Relaxed structures from a DFT study of Sb on Al's site in YAl3N4 (Cm)

They can include metastable forms and reference structures, such as a clean host or a free molecule. Learned potentials proposed many of the starting structures, and made any amorphous part.

A periodic cell (Al26N36SbY9, charge +2), relaxed in r2SCAN:
72
Lattice="0 -9.8123 0 9.1326 0 5.0285 -8.6343 -4.9061 5.0669" pbc="T T T"
N 0.144 -4.908 1.341
N 0.144 -8.184 1.369
N 0.145 -1.631 1.367
Al 1.885 -8.164 2.01
Al 1.886 -1.647 2.007
Al 1.852 -4.906 2.07
Al -1.386 -8.121 2.396
Al -1.346 -4.91 2.439
Al -1.384 -1.698 2.396
N -1.292 -9.816 3.399
N 4.729 -8.179 3.4
N -1.215 -6.545 3.437
N 4.714 -4.909 3.417
N -1.215 -3.275 3.436
N 4.73 -1.64 3.401
N -4.712 -9.81 3.919
N 1.326 -8.116 3.935
N 1.293 -4.905 3.946
N 1.329 -1.697 3.931
N -4.642 -6.536 3.963
N -4.642 -3.271 3.963
Al 6.333 -8.18 4.434
Al 6.333 -1.626 4.435
Al -5.539 -11.469 4.473
Sb 0.396 -9.817 4.503
Al -5.538 -8.153 4.472
Al 0.371 -6.479 4.485
Al -5.528 -4.904 4.458
Al 6.32 -4.904 4.455
Al 0.37 -3.332 4.485
Y -2.822 -9.814 5.043
Y 3.288 -8.152 5.039
Y -2.717 -6.538 5.048
Y 3.228 -4.907 5.033
Y -2.716 -3.273 5.048
Y 3.287 -1.662 5.039
Y -8.632 -11.452 5.065
N 3.345 -9.813 6.346
N -2.562 -11.428 6.378
N -2.562 -8.197 6.378
N 3.356 -6.535 6.391
N -2.554 -4.906 6.391
N 3.356 -3.279 6.391
N -5.809 -11.443 6.512
N -5.809 -8.181 6.511
N 6.004 -8.175 6.484
N 0.099 -6.543 6.493
N -5.818 -4.905 6.516
N 6.027 -4.906 6.494
N 0.099 -3.267 6.493
N 6.005 -1.635 6.485
N 0.108 -9.81 6.577
Al 5.048 -9.81 7.102
Al 5.054 -6.522 7.132
Al -0.86 -4.905 7.136
Al 5.056 -3.288 7.132
Al -0.893 -11.496 7.161
Al -0.893 -8.125 7.162
Al -4.037 -11.446 7.504
Al -4.037 -8.184 7.504
Al 1.868 -6.538 7.489
Al -4.033 -4.909 7.496
Al 1.869 -3.28 7.488
Al 1.986 -9.815 7.572
N 1.988 -11.466 8.479
N 1.987 -8.165 8.479
N 1.987 -4.909 8.472
N -1.427 -11.446 9.005
N -1.428 -8.173 9.006
N -1.415 -4.903 9.002
Y 0.5 -8.176 10.093
Y 0.505 -4.907 10.09

A periodic cell (Al26N36SbY9), relaxed in r2SCAN:
72
Lattice="0 -9.8123 0 9.1326 0 5.0285 -8.6343 -4.9061 5.0669" pbc="T T T"
Y -0.025 -9.812 0.091
N 0.136 -4.907 1.32
N 0.144 -8.159 1.43
N 0.141 -1.655 1.426
Al 1.893 -8.158 2.091
Al 1.842 -4.904 2.062
Al 1.887 -1.648 2.088
Al -1.516 -8.111 2.284
Al -1.518 -1.703 2.282
Al -1.341 -4.905 2.446
N -2.008 -9.813 2.805
N 4.717 -8.169 3.344
N 4.716 -1.642 3.345
N -1.227 -6.569 3.416
N 4.728 -4.906 3.425
N -1.23 -3.243 3.418
N 1.235 -4.902 3.925
N -4.689 -9.813 4.034
N 1.447 -8.097 4.001
N -4.625 -6.525 3.968
N -4.626 -3.289 3.967
N 1.429 -1.696 4
Al 6.319 -8.149 4.375
Al 6.317 -1.665 4.378
Al -5.504 -11.464 4.514
Al -5.502 -8.163 4.513
Al 0.388 -6.525 4.467
Al -5.54 -4.908 4.485
Al 6.329 -4.907 4.461
Al 0.384 -3.283 4.468
Sb 0.383 -9.799 4.635
Y -2.663 -9.808 4.924
Y 3.166 -4.915 4.983
Y -2.7 -13.078 5.056
Y -8.616 -11.467 5.065
Y -8.615 -8.157 5.064
Y 3.412 -8.176 5.14
Y -2.696 -6.553 5.054
Y 3.4 -1.643 5.133
N 5.893 -8.005 6.292
N 5.891 -1.812 6.294
N -2.522 -11.4 6.36
N -2.522 -8.225 6.364
N 3.303 -6.478 6.399
N -2.549 -4.909 6.382
N 3.3 -3.343 6.394
N -5.812 -11.444 6.537
N 3.471 -9.82 6.472
N -5.815 -8.178 6.537
N 0.096 -6.548 6.505
N -5.834 -4.905 6.517
N 6.03 -4.907 6.5
N 0.095 -3.265 6.505
N 0.255 -9.815 6.802
Al 5.017 -6.474 7.106
Al -0.858 -4.906 7.141
Al 5.014 -3.339 7.105
Al -0.847 -11.446 7.173
Al 5.279 -9.818 7.164
Al -0.847 -8.179 7.174
Al -4.022 -11.424 7.474
Al -4.023 -8.201 7.473
Al 1.854 -6.527 7.517
Al -4.052 -4.906 7.47
Al 1.853 -3.291 7.517
Al 2.043 -9.816 7.635
N 2.038 -11.496 8.529
N 2.038 -8.136 8.528
N 1.946 -4.909 8.535
N -1.407 -11.439 8.996
N -1.407 -8.186 8.996
N -1.418 -4.907 9.005

A periodic cell (Al26N36SbY9, charge -2), relaxed in r2SCAN:
72
Lattice="0 -9.8123 0 9.1326 0 5.0285 -8.6343 -4.9061 5.0669" pbc="T T T"
Y -0.028 -9.813 0.076
N 0.146 -8.099 1.32
N 0.124 -4.908 1.289
N 0.142 -1.717 1.315
Al 1.877 -8.099 2.034
Al 1.835 -4.904 2.037
Al 1.869 -1.709 2.032
Al -3.771 -9.817 2.216
Al -1.455 -8.1 2.276
Al -1.458 -1.714 2.275
Al -1.356 -4.905 2.42
N -1.871 -9.812 2.806
N 4.669 -8.182 3.396
N -1.25 -6.55 3.41
N 4.696 -4.908 3.441
N -1.253 -3.261 3.412
N 4.663 -1.63 3.397
N 1.461 -7.897 3.845
N 1.437 -1.89 3.844
N 1.213 -4.899 3.901
N 7.182 -9.814 3.974
N 7.124 -6.574 4.009
N -4.597 -6.512 3.975
N -4.6 -3.299 3.971
N 7.12 -3.24 4.008
N -4.506 -9.812 4.137
Al 0.381 -6.509 4.409
Al 0.377 -3.295 4.411
Al -5.425 -11.432 4.525
Al -5.424 -8.193 4.528
Al 6.259 -8.171 4.457
Al -5.522 -4.907 4.492
Al 6.279 -4.908 4.5
Al 6.255 -1.645 4.457
Sb 0.753 -9.796 4.791
Y -2.422 -9.815 4.953
Y 3.128 -4.912 4.976
Y -2.695 -13.071 5.07
Y -2.688 -6.556 5.071
Y 3.279 -11.377 5.159
Y 3.292 -8.253 5.166
N -2.54 -11.412 6.396
N -2.543 -8.217 6.396
N 5.934 -8.018 6.364
N 3.314 -6.491 6.381
N -2.572 -4.908 6.409
N 3.308 -3.328 6.374
N 5.934 -1.801 6.363
N -5.784 -11.422 6.505
N -5.785 -8.199 6.508
N -5.848 -4.905 6.501
N 6.008 -4.907 6.509
N 3.615 -9.819 6.613
N 0.085 -6.56 6.551
N 0.082 -3.255 6.551
Al 5.024 -6.498 7.106
Al 5.019 -3.316 7.102
Al -0.877 -4.908 7.18
Al -0.904 -11.432 7.275
N 0.116 -9.815 7.301
Al -0.906 -8.196 7.274
Al -4.043 -11.428 7.496
Al -4.044 -8.198 7.498
Al 1.886 -6.532 7.527
Al -4.089 -4.906 7.496
Al 1.883 -3.284 7.525
Al 2.034 -9.814 7.628
N 2.133 -11.504 8.535
N 2.134 -8.126 8.536
N 1.967 -4.907 8.531
Y 0.502 -11.421 9.982
Y 0.499 -8.208 9.981

A periodic cell (Al26N36SbY9, charge -4), relaxed in r2SCAN:
72
Lattice="0 -9.8123 0 9.1326 0 5.0285 -8.6343 -4.9061 5.0669" pbc="T T T"
Y -0.016 -9.801 0.062
N 0.113 -4.916 1.236
N 0.129 -1.741 1.235
N 0.165 -8.092 1.335
Al 1.906 -8.01 2.034
Al 1.816 -4.895 2.005
Al 1.877 -1.698 1.96
Al -1.465 -1.719 2.235
Al -1.443 -8.121 2.277
Al -1.344 -4.899 2.401
N -1.857 -9.832 2.796
N 4.666 -8.214 3.404
N -1.247 -6.553 3.388
N -1.288 -3.242 3.371
N 4.644 -1.63 3.398
N 4.638 -4.916 3.456
N 1.778 -7.413 3.741
N 1.508 -1.889 3.719
N 1.104 -4.769 3.864
N 7.151 -9.837 4.027
N 7.084 -6.589 4.024
N -4.559 -6.524 3.983
N -4.56 -3.314 3.962
N 7.03 -3.239 4.032
N -4.481 -9.821 4.082
Al 0.398 -6.456 4.315
Al 0.356 -3.158 4.347
Al -5.4 -11.435 4.482
Al -5.398 -8.216 4.513
Al 6.231 -8.182 4.475
Al -5.487 -4.912 4.497
Al 6.235 -4.925 4.508
Al 6.21 -1.649 4.487
Y 3.008 -5.027 4.922
Y -2.408 -9.842 4.961
Y -2.658 -13.072 5.094
Sb 0.566 -10.14 5.107
Y 3.189 -8.27 5.112
Y -2.652 -6.577 5.077
Y 3.235 -11.456 5.166
N -5.76 -11.383 6.392
N -2.594 -11.416 6.438
N -2.572 -8.239 6.406
N 5.949 -8.033 6.382
N 3.324 -6.542 6.397
N -2.576 -4.932 6.417
N 3.295 -3.428 6.352
N 5.907 -1.815 6.378
N -5.772 -8.201 6.461
N -5.834 -4.885 6.472
N 6.011 -4.931 6.515
N 3.609 -9.849 6.567
N 0.051 -13.151 6.717
N 0.072 -6.567 6.653
Al 5.025 -6.521 7.1
Al 5.008 -3.357 7.089
Al 5.352 -9.826 7.227
Al -0.896 -4.941 7.241
Al -0.905 -11.433 7.255
Al -0.948 -8.193 7.301
Al -4.105 -11.446 7.508
Al -4.072 -8.203 7.509
Al -4.102 -4.92 7.499
Al 1.874 -3.33 7.522
Al 2.028 -9.86 7.59
N 0.072 -9.759 7.561
Al 1.904 -6.563 7.551
N 2.155 -11.543 8.513
N 2.178 -8.163 8.529
N 2.012 -4.941 8.556
Y 0.493 -11.436 9.93
Y 0.468 -8.247 9.882

A periodic cell (Al26N36SbY9, charge -3, atomic moments summing to 0.5 μB), relaxed in r2SCAN:
72
Lattice="0 -9.8123 0 9.1326 0 5.0285 -8.6343 -4.9061 5.0669" pbc="T T T"
Y -0.022 -9.813 0.07
N 0.151 -8.102 1.324
N 0.113 -4.915 1.262
N 0.137 -1.732 1.288
Al 1.887 -8.058 2.045
Al 1.819 -4.901 2.023
Al 1.873 -1.71 2.012
Al -1.451 -8.116 2.277
Al -1.464 -1.723 2.261
Al -1.355 -4.911 2.411
N -1.873 -9.827 2.799
N 4.669 -8.198 3.397
N -1.258 -6.558 3.398
N 4.664 -4.913 3.45
N -1.275 -3.263 3.392
N 4.658 -1.629 3.393
N 1.626 -7.659 3.797
N 1.483 -1.933 3.796
N 1.149 -4.848 3.877
N 7.171 -9.823 3.99
N 7.11 -6.579 4.008
N -4.584 -6.52 3.977
N -4.587 -3.308 3.962
N 7.083 -3.242 4.013
N -4.503 -9.818 4.103
Al 0.388 -6.5 4.366
Al 0.359 -3.251 4.393
Al -5.418 -11.435 4.501
Al -5.415 -8.205 4.519
Al 6.245 -8.174 4.462
Al -5.509 -4.912 4.496
Al 6.256 -4.917 4.502
Al 6.237 -1.648 4.467
Y 3.06 -4.975 4.947
Sb 0.611 -10.041 5.001
Y -2.43 -9.829 4.959
Y -2.683 -13.07 5.077
Y 3.233 -8.263 5.13
Y -2.675 -6.56 5.072
Y 3.268 -11.432 5.156
N -5.779 -11.403 6.442
N -2.58 -11.413 6.419
N -2.565 -8.225 6.401
N 5.94 -8.026 6.367
N 3.315 -6.522 6.391
N -2.574 -4.914 6.409
N 3.302 -3.386 6.36
N 5.922 -1.814 6.364
N -5.784 -8.203 6.482
N -5.846 -4.9 6.487
N 6.007 -4.924 6.507
N 3.608 -9.842 6.585
N 0.076 -6.558 6.591
N 0.071 -3.289 6.599
Al 5.021 -6.514 7.1
Al 5.013 -3.343 7.091
Al 5.355 -9.824 7.232
Al -0.883 -4.919 7.198
Al -0.916 -11.43 7.255
Al -0.931 -8.185 7.279
N 0.089 -9.787 7.408
Al -4.083 -11.437 7.501
Al -4.065 -8.203 7.502
Al 1.89 -6.549 7.537
Al -4.097 -4.911 7.493
Al 1.881 -3.31 7.52
Al 2.038 -9.834 7.612
N 2.136 -11.524 8.517
N 2.148 -8.147 8.533
N 1.984 -4.924 8.542
Y 0.483 -8.224 9.944
Y 0.498 -11.435 9.962

A periodic cell (Al26N36SbY9, charge -1, atomic moments summing to 0.7 μB), relaxed in r2SCAN:
72
Lattice="0 -9.8123 0 9.1326 0 5.0285 -8.6343 -4.9061 5.0669" pbc="T T T"
Y -0.026 -9.813 0.09
N 0.131 -4.907 1.315
N 0.151 -8.129 1.38
N 0.146 -1.687 1.375
Al 1.891 -8.117 2.066
Al 1.842 -4.903 2.055
Al 1.884 -1.688 2.064
Al -1.478 -8.107 2.29
Al -1.481 -1.707 2.289
Al -1.352 -4.906 2.438
N -1.926 -9.812 2.813
N 4.695 -8.174 3.381
N -1.242 -6.557 3.418
N 4.714 -4.907 3.442
N -1.246 -3.254 3.419
N 4.691 -1.637 3.383
N 1.472 -7.934 3.91
N 1.224 -4.897 3.916
N 1.444 -1.847 3.911
N 7.181 -6.552 3.977
N -4.609 -6.517 3.979
N -4.611 -3.295 3.977
N 7.18 -3.261 3.975
N -4.579 -9.811 4.091
Al 6.291 -8.159 4.426
Al 0.383 -6.504 4.44
Al 0.377 -3.299 4.443
Al 6.288 -1.656 4.427
Al -5.454 -11.445 4.528
Al -5.455 -8.179 4.53
Al -5.528 -4.907 4.497
Al 6.305 -4.907 4.49
Sb 0.611 -9.795 4.737
Y -2.522 -9.813 4.945
Y 3.144 -4.916 4.987
Y -2.697 -13.075 5.071
Y 3.329 -11.418 5.149
Y -2.693 -6.555 5.072
Y 3.344 -8.214 5.156
N 5.914 -8.018 6.339
N 5.913 -1.8 6.338
N -2.529 -11.408 6.387
N -2.531 -8.221 6.389
N 3.312 -6.489 6.396
N -2.558 -4.909 6.405
N 3.307 -3.334 6.39
N -5.79 -11.428 6.52
N -5.793 -8.192 6.524
N 0.096 -6.553 6.533
N -5.84 -4.905 6.522
N 6.018 -4.906 6.508
N 0.094 -3.262 6.533
N 3.531 -9.822 6.559
N 0.177 -9.817 7.046
Al 5.022 -6.489 7.114
Al 5.018 -3.325 7.111
Al -0.874 -11.448 7.23
Al 5.32 -9.817 7.212
Al -0.875 -8.181 7.23
Al -0.864 -4.908 7.169
Al -4.03 -11.424 7.491
Al -4.032 -8.201 7.492
Al 1.876 -6.53 7.531
Al -4.067 -4.906 7.493
Al 1.875 -3.288 7.531
Al 2.036 -9.817 7.655
N 2.09 -11.501 8.547
N 2.091 -8.132 8.546
N 1.96 -4.909 8.542
N -1.434 -4.908 9.03
Y 0.513 -11.447 10.054
Y 0.512 -8.18 10.052

A periodic cell (Al26N36SbY9, charge +1, atomic moments summing to 0.7 μB), relaxed in r2SCAN:
72
Lattice="0 -9.8123 0 9.1326 0 5.0285 -8.6343 -4.9061 5.0669" pbc="T T T"
N 0.15 -8.158 1.321
N 0.149 -4.908 1.327
N 0.149 -1.658 1.322
Al 1.885 -8.155 1.996
Al 1.883 -1.658 1.996
Al 1.856 -4.906 2.058
Al -1.395 -8.115 2.34
Al -1.395 -1.698 2.342
Al -1.339 -4.907 2.429
N -1.343 -9.812 3.226
N 4.705 -8.181 3.397
N -1.217 -6.55 3.417
N 4.703 -4.906 3.427
N -1.218 -3.264 3.417
N 4.704 -1.631 3.396
N -4.648 -9.812 3.947
N 1.346 -8.104 3.877
N 1.276 -4.905 3.934
N 1.342 -1.705 3.877
N 7.165 -6.561 3.982
N -4.611 -6.532 3.961
N -4.613 -3.28 3.962
N 7.165 -3.25 3.982
Al 6.304 -8.19 4.442
Al 6.303 -1.622 4.441
Al -5.497 -11.467 4.487
Sb 0.335 -9.81 4.483
Al -5.497 -8.158 4.487
Al 0.383 -6.503 4.456
Al -5.511 -4.907 4.455
Al 6.299 -4.906 4.475
Al 0.381 -3.309 4.456
Y -2.736 -9.812 5.02
Y 3.263 -8.166 5.05
Y 3.2 -4.908 5.027
Y 3.261 -1.649 5.048
Y -2.694 -6.547 5.056
Y -2.696 -3.267 5.057
N -2.553 -11.423 6.386
N 3.329 -9.815 6.379
N -2.554 -8.202 6.387
N 3.35 -6.531 6.38
N -2.556 -4.907 6.392
N 3.349 -3.284 6.379
N -5.795 -11.441 6.506
N -5.796 -8.185 6.506
N 5.978 -8.168 6.461
N 0.098 -6.553 6.501
N -5.82 -4.907 6.489
N 6.022 -4.905 6.502
N 0.097 -3.258 6.501
N 5.977 -1.645 6.461
N 0.111 -9.812 6.963
Al 5.049 -9.813 7.112
Al 5.049 -6.524 7.122
Al -0.86 -4.906 7.14
Al 5.047 -3.288 7.123
Al -0.897 -11.469 7.215
Al -0.897 -8.155 7.215
Al -4.037 -11.439 7.502
Al -4.037 -8.186 7.502
Al 1.879 -6.541 7.495
Al -4.05 -4.906 7.486
Al 1.879 -3.272 7.495
Al 1.956 -9.813 7.614
N 2.046 -11.485 8.513
N 2.046 -8.142 8.512
N 1.999 -4.907 8.47
N -1.424 -4.906 9.009
Y 0.497 -11.436 10.059
Y 0.498 -8.192 10.058
Y 0.512 -4.908 10.086

A periodic cell (Al26N36SbY9, charge +2), relaxed in r2SCAN:
72
Lattice="0 -9.8123 0 9.1326 0 5.0285 -8.6343 -4.9061 5.0669" pbc="T T T"
N 0.141 -8.189 1.319
N 0.165 -4.908 1.335
N 0.142 -1.625 1.317
Al 1.796 -8.116 2.103
Al 1.85 -4.906 2.091
Al 1.797 -1.695 2.102
Al -1.324 -8.188 2.448
Al -1.32 -4.911 2.429
Al -1.323 -1.634 2.446
N -1.206 -9.818 3.432
N -1.182 -6.548 3.411
N 4.721 -4.91 3.428
N -1.182 -3.273 3.41
N 4.735 -8.104 3.489
N 4.736 -1.718 3.489
N -4.611 -9.812 3.982
N 1.287 -8.174 3.956
N -4.632 -6.536 3.966
N 1.296 -4.905 3.956
N -4.63 -3.275 3.966
N 1.288 -1.636 3.955
Al -5.52 -4.906 4.391
Al -5.514 -11.443 4.475
Al 0.398 -9.812 4.468
Al -5.515 -8.183 4.475
Al 6.371 -8.145 4.532
Al 0.41 -6.532 4.466
Al 6.333 -4.906 4.464
Al 0.411 -3.278 4.465
Al 6.372 -1.667 4.532
Y -2.681 -6.576 4.978
Y 3.22 -4.909 5.042
Y -2.679 -3.246 4.978
Y 3.184 -11.467 5.094
Y -2.678 -9.817 5.06
Y 3.183 -8.164 5.093
N -2.5 -4.91 6.34
N -2.573 -11.481 6.394
N 3.367 -9.816 6.4
N -2.573 -8.153 6.395
N 3.36 -6.531 6.407
N 3.361 -3.289 6.408
N -5.815 -11.452 6.534
N 0.096 -9.813 6.506
N -5.815 -8.172 6.533
N 6.033 -8.176 6.507
N 0.108 -6.542 6.509
N -5.861 -4.906 6.53
N 6.034 -4.908 6.494
N 0.108 -3.272 6.508
N 6.033 -1.639 6.506
Al -0.86 -11.453 7.14
Al 5.073 -9.814 7.142
Al -0.86 -8.174 7.139
Al 5.073 -6.534 7.118
Al -0.786 -4.907 7.141
Al 5.074 -3.281 7.118
Al -4.06 -11.395 7.474
Al 1.869 -9.818 7.501
Al -4.06 -8.238 7.473
Al 1.87 -6.552 7.502
Sb -4.04 -4.911 7.532
Al 1.871 -3.272 7.501
N 2.012 -11.452 8.472
N 2.012 -8.185 8.472
N 1.975 -4.912 8.482
N -1.422 -11.446 9.012
N -1.42 -8.178 9.011
N -1.495 -4.906 8.98
Y 0.519 -11.441 10.078
Y 0.52 -8.187 10.078
Y 0.46 -4.907 10.065

A periodic cell (Al26N36SbY9), relaxed in r2SCAN:
72
Lattice="0 -9.8123 0 9.1326 0 5.0285 -8.6343 -4.9061 5.0669" pbc="T T T"
N 0.047 -8.122 1.317
N 0.046 -1.698 1.319
N 0.154 -4.91 1.383
Al 1.753 -8.165 2.03
Al 1.753 -1.652 2.03
Al 1.856 -4.909 2.109
Al -1.368 -8.16 2.467
Al -1.354 -4.908 2.45
Al -1.368 -1.657 2.469
Sb 4.413 -9.815 2.714
N -1.208 -9.814 3.422
N 4.75 -4.911 3.412
N -1.243 -6.525 3.467
N -1.244 -3.293 3.469
N 4.88 -7.921 3.586
N 4.879 -1.901 3.589
N 1.258 -8.165 3.914
N -4.637 -6.527 3.947
N -4.638 -3.284 3.948
N 1.257 -1.65 3.914
N -4.638 -9.812 3.955
N 7.231 -9.813 4.013
N 1.304 -4.907 3.977
Al -5.513 -11.458 4.447
Al 0.397 -9.814 4.441
Al -5.512 -8.167 4.446
Al -5.603 -4.907 4.359
Al 6.364 -4.907 4.442
Al 0.383 -6.533 4.462
Al 0.382 -3.283 4.463
Al 6.441 -8.116 4.565
Al 6.44 -1.7 4.566
Y -8.571 -11.411 5.045
Y -2.7 -9.815 5.015
Y -8.569 -8.222 5.045
Y 3.206 -8.18 4.993
Y 3.261 -4.908 5.03
Y 3.206 -1.633 4.992
Y -2.729 -6.521 5.072
Y -8.534 -4.91 5.098
Y -2.731 -3.302 5.072
N -6.199 -4.909 6.207
N 3.38 -9.813 6.345
N -2.556 -11.45 6.363
N -2.557 -8.184 6.365
N 3.349 -6.556 6.363
N 3.347 -3.259 6.363
N -5.816 -11.465 6.521
N 0.117 -9.814 6.476
N -5.817 -8.165 6.522
N 6.032 -8.167 6.542
N 0.062 -6.541 6.492
N -2.637 -4.911 6.526
N 6.016 -4.905 6.476
N 0.063 -3.275 6.491
N 6.031 -1.646 6.542
Al -0.85 -11.439 7.123
Al 5.062 -9.813 7.114
Al -0.851 -8.19 7.125
Al 5.05 -6.545 7.113
Al 5.049 -3.266 7.113
Al -0.849 -4.909 7.217
Al 1.846 -6.55 7.433
Al 1.844 -3.264 7.435
Al -4.013 -11.391 7.497
Al 1.898 -9.813 7.452
Al -4.014 -8.242 7.498
N 1.927 -4.907 8.349
N 2.021 -11.449 8.434
N 2.021 -8.176 8.433
N -1.335 -11.406 9.002
N -1.333 -8.22 9.004

A periodic cell (Al26N36SbY9, charge -2), relaxed in r2SCAN:
72
Lattice="0 -9.8123 0 9.1326 0 5.0285 -8.6343 -4.9061 5.0669" pbc="T T T"
N -0.022 -8.118 1.295
N -0.022 -1.692 1.298
N 0.105 -4.907 1.457
Al 1.65 -8.158 2.08
Al 1.649 -1.649 2.085
Al 1.811 -4.905 2.18
Al -1.433 -8.183 2.456
Al -1.435 -4.908 2.51
Al -1.433 -1.635 2.46
Sb 4.211 -9.824 2.571
N -1.245 -9.814 3.416
N -1.416 -6.605 3.427
N 4.71 -4.913 3.445
N -1.419 -3.215 3.429
N 4.823 -7.942 3.556
N 4.822 -1.891 3.573
N 1.144 -8.124 3.938
N 1.139 -1.682 3.941
N -4.588 -9.808 3.987
N -4.659 -6.515 3.99
N 1.261 -4.904 4.022
N -4.662 -3.289 3.989
Al 0.362 -9.81 4.441
Al -5.631 -4.905 4.407
Al -5.482 -11.439 4.53
Al -5.481 -8.18 4.53
Al 6.402 -8.148 4.496
Al 6.323 -4.908 4.484
Al 6.403 -1.672 4.501
Al 0.155 -6.383 4.624
Al 0.148 -3.432 4.627
Y 3.129 -8.175 4.954
Y 3.123 -1.637 4.96
Y -8.603 -11.382 5.076
Y -2.657 -9.814 5.054
Y -8.598 -8.241 5.079
Y -8.574 -4.906 5.076
Y 3.214 -4.906 5.097
Y -2.757 -6.421 5.201
Y -2.767 -3.4 5.205
N -1.221 -4.905 5.483
N -6.368 -4.903 6.204
N 3.335 -9.811 6.345
N -2.524 -11.471 6.403
N -2.523 -8.158 6.408
N 3.41 -6.588 6.385
N 3.408 -3.229 6.385
N 0.118 -9.813 6.535
N 6.008 -8.21 6.489
N 5.993 -4.907 6.483
N 6.007 -1.604 6.495
N -5.839 -11.457 6.567
N -5.839 -8.166 6.569
N 0.277 -12.919 6.666
N 0.279 -6.708 6.661
Al 5.031 -9.812 7.096
Al 5.091 -6.567 7.145
Al -0.467 -4.909 7.138
Al 5.089 -3.244 7.146
Al -0.807 -11.424 7.174
Al -0.805 -8.202 7.176
Al 1.965 -12.998 7.521
Al -4.023 -11.391 7.52
Al 1.912 -9.813 7.505
Al -4.023 -8.243 7.524
Al 1.967 -6.63 7.52
N 1.933 -4.909 8.349
N 2.077 -11.402 8.546
N 2.078 -8.223 8.546
N -1.403 -4.91 8.909
N -1.374 -11.399 9.035
N -1.37 -8.231 9.038

A periodic cell (Al26N36SbY9, charge -4), relaxed in r2SCAN:
72
Lattice="0 -9.8123 0 9.1326 0 5.0285 -8.6343 -4.9061 5.0669" pbc="T T T"
Y 0.103 -3.299 0.06
N -0.051 -8.072 1.308
N 0.035 -1.636 1.333
N 0.105 -4.904 1.459
Al 1.67 -8.121 2.035
Al 1.76 -1.603 2.089
Al 1.824 -4.903 2.159
Sb 4.085 -0.275 2.326
Al -1.428 -8.177 2.482
Al -1.442 -4.92 2.481
Al -1.381 -1.639 2.497
N 4.77 -4.767 3.292
N -1.378 -6.583 3.416
N -1.404 -3.244 3.427
N -1.266 -9.808 3.461
N 4.917 -1.908 3.692
N 1.151 -8.141 3.905
N -4.684 -6.535 3.948
N -4.635 -3.303 3.916
N -4.565 -9.834 3.981
N 4.792 -7.4 3.963
N 1.323 -4.913 4.026
N 1.091 -1.7 3.956
Al -5.639 -4.894 4.335
Al 0.356 -9.819 4.445
Al 6.36 -4.89 4.39
Al -5.465 -11.47 4.49
Al -5.491 -8.212 4.501
Al 6.379 -8.045 4.528
Al 6.462 -1.634 4.538
Al 0.179 -6.38 4.621
Al 0.175 -3.438 4.619
Y 3.148 -8.273 4.915
Y 3.134 -1.715 4.901
Y 3.365 -5.076 5.003
Y -8.548 -14.671 5.088
Y -8.532 -11.364 5.063
Y -2.666 -9.839 5.117
Y -2.764 -6.428 5.148
Y -2.787 -3.448 5.22
N -1.221 -4.915 5.495
N -6.417 -14.529 6.044
N 3.379 -9.92 6.333
N 3.426 -3.342 6.3
N -2.511 -11.542 6.431
N -2.479 -8.12 6.375
N 3.358 -6.691 6.405
N 5.99 -4.943 6.431
N -5.837 -11.438 6.529
N 0.123 -9.818 6.507
N -5.894 -8.236 6.474
N 6.03 -8.237 6.545
N 6.071 -1.624 6.527
N 0.303 -12.929 6.63
N 0.275 -6.711 6.646
Al 5.069 -9.851 7.097
Al 5.055 -6.626 7.102
Al -0.458 -4.9 7.146
Al 5.104 -3.27 7.084
Al -0.766 -11.449 7.161
Al -0.781 -8.187 7.177
Al 1.993 -3.243 7.449
Al -4.021 -11.342 7.543
Al 1.933 -9.863 7.468
Al -4.026 -8.083 7.47
Al 1.94 -6.665 7.504
N 1.91 -4.94 8.301
N 2.108 -11.462 8.491
N 2.066 -8.286 8.517
N -1.395 -14.641 8.918
N -1.257 -11.35 9
N -1.274 -8.204 9.041

A periodic cell (Al26N36SbY9, charge -3, atomic moments summing to 0.6 μB), relaxed in r2SCAN:
72
Lattice="0 -9.8123 0 9.1326 0 5.0285 -8.6343 -4.9061 5.0669" pbc="T T T"
N -0.028 -8.089 1.285
N 0.024 -1.665 1.32
N 0.106 -4.902 1.45
Al 1.667 -8.124 2.041
Al 1.722 -1.616 2.096
Al 1.818 -4.907 2.163
Al -1.424 -8.172 2.45
Sb 4.124 -0.235 2.379
Al -1.433 -4.904 2.497
Al -1.394 -1.634 2.478
N -1.242 -9.799 3.424
N -1.395 -6.592 3.412
N 4.745 -4.89 3.398
N -1.414 -3.224 3.435
N 4.821 -7.845 3.625
N 4.874 -1.959 3.665
N 1.161 -8.13 3.907
N -4.573 -9.813 3.972
N -4.661 -6.515 3.956
N 1.284 -4.902 4.016
N -4.638 -3.282 3.957
N 1.109 -1.694 3.953
Al 0.368 -9.807 4.435
Al -5.624 -4.887 4.353
Al 6.353 -4.899 4.449
Al -5.471 -11.444 4.51
Al -5.472 -8.188 4.506
Al 6.397 -8.142 4.476
Al 6.442 -1.672 4.518
Al 0.17 -6.381 4.617
Al 0.16 -3.426 4.62
Y 3.159 -8.205 4.912
Y 3.126 -1.651 4.93
Y -8.586 -11.365 5.056
Y -2.655 -9.818 5.062
Y -8.538 -8.216 5.099
Y -8.542 -4.887 5.079
Y 3.267 -4.928 5.061
Y -2.753 -6.436 5.179
Y -2.775 -3.431 5.234
N -1.22 -4.921 5.494
N -6.388 -14.608 6.103
N 3.366 -9.838 6.33
N -2.506 -11.484 6.39
N -2.493 -8.155 6.404
N 3.412 -6.611 6.358
N 3.421 -3.245 6.361
N -5.833 -11.439 6.541
N 0.134 -9.816 6.519
N -5.85 -8.21 6.521
N 6.025 -8.215 6.494
N 6.001 -4.91 6.458
N 6.054 -1.606 6.511
N 0.289 -12.925 6.649
N 0.298 -6.718 6.638
Al 5.06 -9.821 7.085
Al 5.092 -6.58 7.114
Al -0.446 -4.918 7.14
Al 5.108 -3.238 7.121
Al -0.788 -11.433 7.158
Al -0.776 -8.201 7.175
Al 1.975 -13.006 7.489
Al -4.006 -11.393 7.524
Al 1.934 -9.822 7.479
Al -4.007 -8.207 7.513
Al 1.978 -6.64 7.489
N 1.934 -4.918 8.305
N 2.092 -11.413 8.521
N 2.091 -8.234 8.518
N -1.371 -4.908 8.908
N -1.339 -11.392 9.012
N -1.297 -8.235 9.04
